Relaxed surfaces of SrCaYTaO6 (P-1)

Miller indices refer to the conventional cell with roughly a = 5.7 Å, b = 5.8 Å, c = 8.2 Å, alpha = 90.0°, beta = 89.8°, gamma = 89.9°. A slab's termination, or an adsorbate's site, needn't be the most stable one. Unless it was free, the lattice is the bulk crystal's, which may come from another functional.

A (001) slab (4 Ca, 24 O, 4 Sr, 4 Ta and 4 Y atoms), relaxed in r2SCAN with the first 16 atoms held:
40
Lattice="5.7008 0 0 0.0157 5.8466 0 0 0 30.2838" pbc="T T F"
O 4.516 4.034 11.944
Y 0.03 0.017 12.246
Ta 2.888 2.94 12.246
O 1.26 1.846 12.548
O 1.864 4.605 12.734
O 3.372 2.638 14.157
Ca 2.822 0.285 14.295
Sr 0.094 3.205 14.273
O 5.152 5.757 14.42
O 1.114 1.66 15.939
O 1.664 4.773 15.863
Ta 0.045 0.025 16.327
Y 2.903 2.949 16.327
O 4.692 4.237 16.716
O 4.142 1.124 16.791
O 0.653 0.14 18.235
O 1.474 4.636 7.76
O 1.071 1.588 7.859
Y 2.82 2.887 8.135
Ta 0.16 5.837 8.356
O 4.207 1.21 8.629
O 4.482 4.398 8.577
O 0.699 0.061 10.138
Sr 5.648 2.751 10.124
Ca 3.058 5.598 10.1
O 2.427 3.195 10.287
O 3.929 1.281 11.748
Ca 2.979 5.605 18.329
Sr 5.707 2.687 18.389
O 2.443 3.255 18.5
O 3.859 1.219 20.002
O 4.552 4.005 20.152
Y 0.087 0.042 20.443
Ta 2.88 2.975 20.45
O 1.198 1.939 20.696
O 1.907 4.644 20.913
Ca 3.102 0.354 22.142
O 3.321 2.626 22.323
Sr 5.659 3.273 22.392
O 5.205 5.672 22.525

A (1-12) slab (8 Ca, 48 O, 8 Sr, 8 Ta and 8 Y atoms), relaxed in r2SCAN:
80
Lattice="8.1769 0 0 0.2387 11.5304 0 0 0 26.6334" pbc="T T F"
O 0.171 3.676 8.037
O 3.829 1.66 8.141
O 4.476 7.359 8.104
O 8.325 9.379 8.082
O 6.079 11.324 8.468
Sr 6.073 2.858 8.803
Sr 2.311 8.668 8.778
Ca 6.263 8.781 8.791
Y 8.262 5.527 8.939
Y 8.25 11.261 8.959
Ca 1.873 2.662 9.05
O 6.017 5.281 9.115
O 2.202 6.188 9.129
Ta 4.09 0.152 9.198
Ta 4.164 5.902 9.238
O 2.323 11.453 9.279
O 3.713 4.001 9.792
O 4.391 9.744 9.859
O 7.934 1.794 10.169
O 7.667 7.505 10.333
O 4.543 1.006 10.783
O 0.36 4.554 10.887
O 4.296 6.673 10.92
O 7.922 10.372 10.909
O 1.944 8.589 11.301
O 1.864 2.375 11.847
Ta 8.111 2.814 11.83
Y 3.996 2.984 11.787
Sr 6.453 5.819 11.816
Ca 2.082 5.987 11.776
Ta 8.203 8.63 11.841
Y 4.115 8.74 11.847
O 6.185 3.341 11.879
Sr 1.898 11.441 11.967
Ca 6.185 11.369 12.246
O 6.288 8.766 12.396
O 7.703 1.204 12.947
O 0.352 6.989 12.949
O 3.982 10.58 13.044
O 3.497 4.679 13.148
O 0.587 9.761 13.485
O 0.102 3.861 13.589
O 4.319 1.707 13.687
O 3.732 7.452 13.684
O 5.973 5.675 14.238
Ca 6.076 3.072 14.387
Sr 2.186 2.999 14.666
Ta 3.911 0.096 14.803
O 1.981 0.535 14.786
Y 8.146 5.7 14.786
Ta 4.058 5.81 14.793
Sr 5.808 8.621 14.818
O 6.076 11.1 14.754
Y 8.265 11.457 14.846
Ca 2.003 8.453 14.857
O 2.14 5.851 15.332
O 4.339 4.068 15.725
O 7.965 7.768 15.714
O 3.724 9.887 15.746
O 7.479 1.904 15.85
O 4.594 6.935 16.301
O 4.088 1.116 16.465
O 7.87 4.696 16.774
O 0.371 10.439 16.841
Ta 7.932 2.758 17.435
O 1.761 2.987 17.355
Ta 8.097 8.538 17.396
O 1.882 8.253 17.505
O 6.244 9.16 17.519
Ca 1.972 0.248 17.583
Y 4.011 3.179 17.675
Y 3.999 8.914 17.694
Sr 5.949 0.052 17.83
Ca 5.998 5.659 17.842
Sr 1.773 5.773 17.856
O 6.182 3.117 18.165
O 8.193 1.25 18.492
O 7.785 7.082 18.53
O 3.936 5.062 18.552
O 3.913 10.764 18.597

A (001) slab (4 Ca, 24 O, 4 Sr, 4 Ta and 4 Y atoms), relaxed in r2SCAN with the first 15 atoms held:
40
Lattice="5.7008 0 0 0.0157 5.8466 0 0 0 30.3033" pbc="T T F"
Ta 0.045 0.025 12.27
Y 2.903 2.949 12.27
O 4.142 1.124 12.734
O 4.692 4.237 12.658
O 0.653 0.14 14.177
Sr 0.01 2.692 14.324
Ca 2.984 5.612 14.302
O 2.434 3.26 14.44
O 3.941 1.293 15.863
O 4.546 4.051 16.049
Y 0.059 0.034 16.351
Ta 2.918 2.957 16.351
O 1.29 1.863 16.653
O 1.894 4.622 16.839
O 3.402 2.655 18.263
O 3.937 1.38 7.692
O 4.418 4.098 8.02
Y 5.638 0.076 8.153
Ta 2.994 2.898 8.37
O 1.405 1.658 8.623
O 1.709 4.427 8.561
Ca 2.748 0.188 10.065
O 3.438 2.628 10.16
Sr 0.151 3.193 10.156
O 5.164 5.797 10.314
O 1.653 4.761 11.752
O 1.11 1.664 11.904
Ca 2.873 0.299 18.372
Sr 0.124 3.232 18.386
O 5.205 5.787 18.527
O 1.078 1.741 20.12
O 1.763 4.877 20.052
Ta 0.043 0.045 20.473
Y 2.949 2.926 20.467
O 4.795 4.188 20.78
O 4.102 1.078 20.893
Ca 2.762 5.509 22.156
O 0.581 0.217 22.349
Sr 0.185 2.705 22.425
O 2.477 3.33 22.55

A (100) slab (4 Ca, 24 O, 4 Sr, 4 Ta and 4 Y atoms), relaxed in r2SCAN with the first 16 atoms held:
40
Lattice="5.8466 0 0 0.017 8.1635 0 0 0 26.4181" pbc="T T F"
O 3.264 6.281 11.297
Ca 0.291 2.08 11.708
Ta 2.946 0.031 11.775
Y 2.955 4.113 11.775
Ca 5.619 6.146 11.841
O 2.645 1.944 12.253
O 1.302 7.71 12.805
O 1.133 4.581 13.017
O 4.061 7.899 13.401
O 4.248 4.508 13.559
O 5.769 2.214 14.024
Y 0.031 0.041 14.625
Ta 0.039 4.123 14.625
Sr 2.706 6.177 14.576
Sr 3.219 2.069 14.674
O 0.156 6.033 15.227
O 3.834 8.148 7.942
O 4.139 4.203 8.109
O 0.289 2.285 8.423
Sr 2.823 2.074 8.574
Sr 2.806 6.186 8.839
Y 5.641 0.11 8.891
O 0.23 6.018 9.05
Ta 5.726 4.071 9.082
O 1.76 3.937 9.914
O 1.813 0.309 10.176
O 4.671 0.481 10.803
O 4.953 3.816 10.764
O 1.742 3.802 15.638
O 1.983 0.251 15.731
O 4.681 3.687 16.152
O 4.63 0.323 16.467
Ta 2.755 0.098 17.429
Ca 5.658 6.21 17.519
Y 2.639 4.077 17.595
O 3.269 6.349 17.576
Ca 5.568 2.146 17.681
O 3.193 1.893 18.063
O 0.708 4.213 18.31
O 1.111 8.13 18.263

A (1-10) slab (6 Ca, 36 O, 6 Sr, 6 Ta and 6 Y atoms), relaxed in r2SCAN with the first 20 atoms held:
60
Lattice="8.1635 0 0 -0.0329 8.1768 0 0 0 26.3773" pbc="T T F"
O 6.255 0.217 11.776
O 0.298 2.024 11.932
O 3.689 2.273 11.953
O 2.16 4.692 11.979
Ta 0.004 0.103 12.331
Y 4.086 0.103 12.331
Y -0.012 4.191 12.331
Ta 4.07 4.191 12.331
O 5.979 3.691 12.684
O 4.451 6.109 12.709
O 7.841 6.358 12.731
O 1.884 8.165 12.887
Ca 2.047 2.056 14.138
O 7.68 0.575 14.228
O 3.609 3.854 14.246
Sr 2.01 6.066 14.222
O 4.551 0.543 14.493
O 0.48 3.822 14.512
Sr 6.117 6.508 14.517
Ca 6.113 2.341 14.601
O 6.326 4.113 7.698
O 4.011 6.362 7.74
O 0.26 6.04 7.965
O 2.196 0.244 8.177
Y 4.17 4.187 8.188
Y 0.007 0.003 8.268
Ta 8.053 4.226 8.417
Ta 4.034 8.102 8.471
O 4.244 1.933 8.571
O 8.104 2.239 8.644
O 1.937 4.099 8.655
O 6 8.059 8.806
Sr 2.038 2.042 10.029
Ca 1.955 6.062 9.972
O 7.62 4.602 10.203
Sr 6.118 2.198 10.262
O 4.521 4.507 10.348
O 3.706 7.615 10.254
O 0.392 7.795 10.413
Ca 6.058 6.406 10.518
O 6.265 4.491 15.959
O 2.192 0.766 16.073
O 0.381 6.194 16.1
O 3.602 6.471 16.101
Ta 4.106 0.216 16.44
Y 8.15 0.202 16.418
Ta 0.043 4.262 16.452
Y 4.045 4.284 16.467
O 5.966 7.812 16.719
O 4.58 2.126 16.771
O 7.812 2.35 16.806
O 1.918 4.07 17.06
Ca 1.995 6.414 18.052
Sr 1.999 1.855 18.295
O 7.728 4.629 18.336
Ca 6.166 6.227 18.334
O 3.602 8.161 18.312
Sr 6.134 2.735 18.521
O 4.66 4.622 18.541
O 0.505 8.067 18.494

A (110) slab (6 Ca, 36 O, 6 Sr, 6 Ta and 6 Y atoms), relaxed in r2SCAN with the first 20 atoms held:
60
Lattice="8.1549 0 0 -0.0086 8.1635 0 0 0 26.3442" pbc="T T F"
Sr 2.138 6.176 11.787
O 0.629 3.734 11.869
Ca 6.133 6.155 11.868
O 3.925 7.902 11.892
O 0.66 0.344 12.117
Ca 6.607 2.091 12.141
O 3.956 4.512 12.14
Sr 2.447 2.07 12.222
O 4.725 2.222 13.539
O 6.549 7.724 13.624
O 6.288 4.594 13.663
O 0.855 6.301 13.92
Ta 0.31 0.05 14.048
Y 4.387 0.05 14.048
Y 0.305 4.131 14.048
Ta 4.383 4.131 14.048
O 7.91 1.962 14.176
O 2.477 3.669 14.433
O 2.217 0.539 14.473
O 4.041 6.041 14.557
O 4.444 3.594 7.827
Sr 6.196 6.229 7.805
O 8.043 7.702 7.814
O 4.57 0.35 8.03
O 7.962 4.561 8.048
Sr 6.37 2.107 8.11
Ca 1.527 6.162 8.057
Ca 2.735 2.058 8.192
O 0.606 2.227 9.341
O 2.11 4.594 9.616
O 2.379 7.719 9.553
O 4.898 6.297 9.836
Ta 4.31 0.031 9.95
Y 0.203 0.097 9.921
Ta 0.195 4.088 9.935
Y 4.288 4.143 9.927
O 3.759 1.948 10.159
O 6.205 0.568 10.337
O 6.464 3.608 10.305
O 8.033 6.035 10.404
Sr 6.259 6.176 15.904
O 4.859 3.804 15.984
O 8.085 7.943 16.037
O 4.929 0.352 16.129
Ca 2.301 6.168 16.094
O 8.131 4.586 16.177
Ca 2.452 2.094 16.406
Sr 6.641 2.09 16.368
O 2.309 4.241 17.558
O 2.492 8.035 17.567
O 0.58 2.209 17.849
O 4.524 6.284 17.813
Ta 4.491 0.073 17.909
Ta 0.351 4.222 17.969
Y 4.465 4.107 18.125
Y 0.354 8.125 18.185
O 4.072 1.927 18.267
O 6.654 3.879 18.347
O 6.307 0.212 18.474
O 0.445 5.961 18.692

A (112) slab (8 Ca, 48 O, 8 Sr, 8 Ta and 8 Y atoms), relaxed in r2SCAN:
80
Lattice="8.1549 0 0 -0.215 11.5291 0 0 0 26.9775" pbc="T T F"
O 4.095 1.59 8.223
O 3.91 7.47 8.208
O -0.075 9.455 8.161
O 7.926 3.486 8.297
O 2.191 5.36 8.624
Sr 2.097 2.883 8.831
Ca 1.965 8.739 8.952
O 2.125 11.087 8.987
Ca 5.985 2.776 9.082
Y -0.003 5.415 9.056
Sr 6.154 8.412 9.075
Y -0.103 11.311 9.068
O 5.935 5.837 9.18
Ta 3.944 5.92 9.244
Ta 4.144 0.122 9.387
O 6.137 0.341 9.365
O 4.057 3.986 10.007
O 4.277 9.767 9.986
O 0.343 7.53 10.337
O 0.735 1.634 10.596
O 3.607 6.775 10.849
O 3.82 0.896 11.046
O 0.213 4.568 11.024
O 7.9 10.301 11.003
O 6.371 2.67 11.486
O 6.226 8.065 11.841
Y 4.072 8.691 11.93
Sr 6.257 0.107 12
Ta 0.138 2.836 12.013
Y 4.21 2.97 11.988
Ta -0.009 8.56 11.956
Ca 1.827 0.013 12.054
O 1.903 9.131 12.137
Ca 6.48 5.682 12.246
Sr 2.096 5.612 12.309
O 2.043 3.068 12.603
O 8.069 1.258 13.2
O 0.273 6.999 13.163
O 4.572 4.741 13.268
O 4.571 10.283 13.409
O 7.739 4.101 13.568
O 7.737 9.643 13.71
O 4.456 1.597 13.777
O 3.882 7.386 13.814
O 2.111 11.317 14.374
Ca 5.829 8.703 14.731
Sr 2.059 8.772 14.668
O 2.251 5.254 14.841
Ca 2.543 2.843 14.923
Ta 4.232 0.02 14.965
Sr 6.268 2.748 14.977
Y 0.083 5.694 15.047
Ta 4.164 5.825 15.022
Y -0.055 11.415 14.99
O 6.084 6.32 15.136
O 6.153 0.186 15.491
O 0.55 1.959 15.932
O 4.41 4.083 15.974
O 3.942 9.817 15.954
O 0.547 7.61 16.129
O 3.634 1.222 16.382
O 3.812 6.855 16.64
O 8.032 4.618 16.991
O 0.098 10.399 16.971
O 6.388 2.514 17.613
Ta 0.226 2.734 17.591
Ta 0.211 8.465 17.733
O 6.374 8.548 17.797
Ca 6.539 0.079 17.896
Y 4.258 3.073 17.909
Sr 6.155 5.972 17.903
Y 4.157 8.97 17.921
O 2.03 3.298 17.991
Ca 2.19 5.646 18.026
Sr 2.058 11.501 18.147
O 1.964 9.025 18.353
O 4.383 10.899 18.681
O 0.275 1.265 18.755
O 4.23 4.93 18.816
O 0.245 6.915 18.77
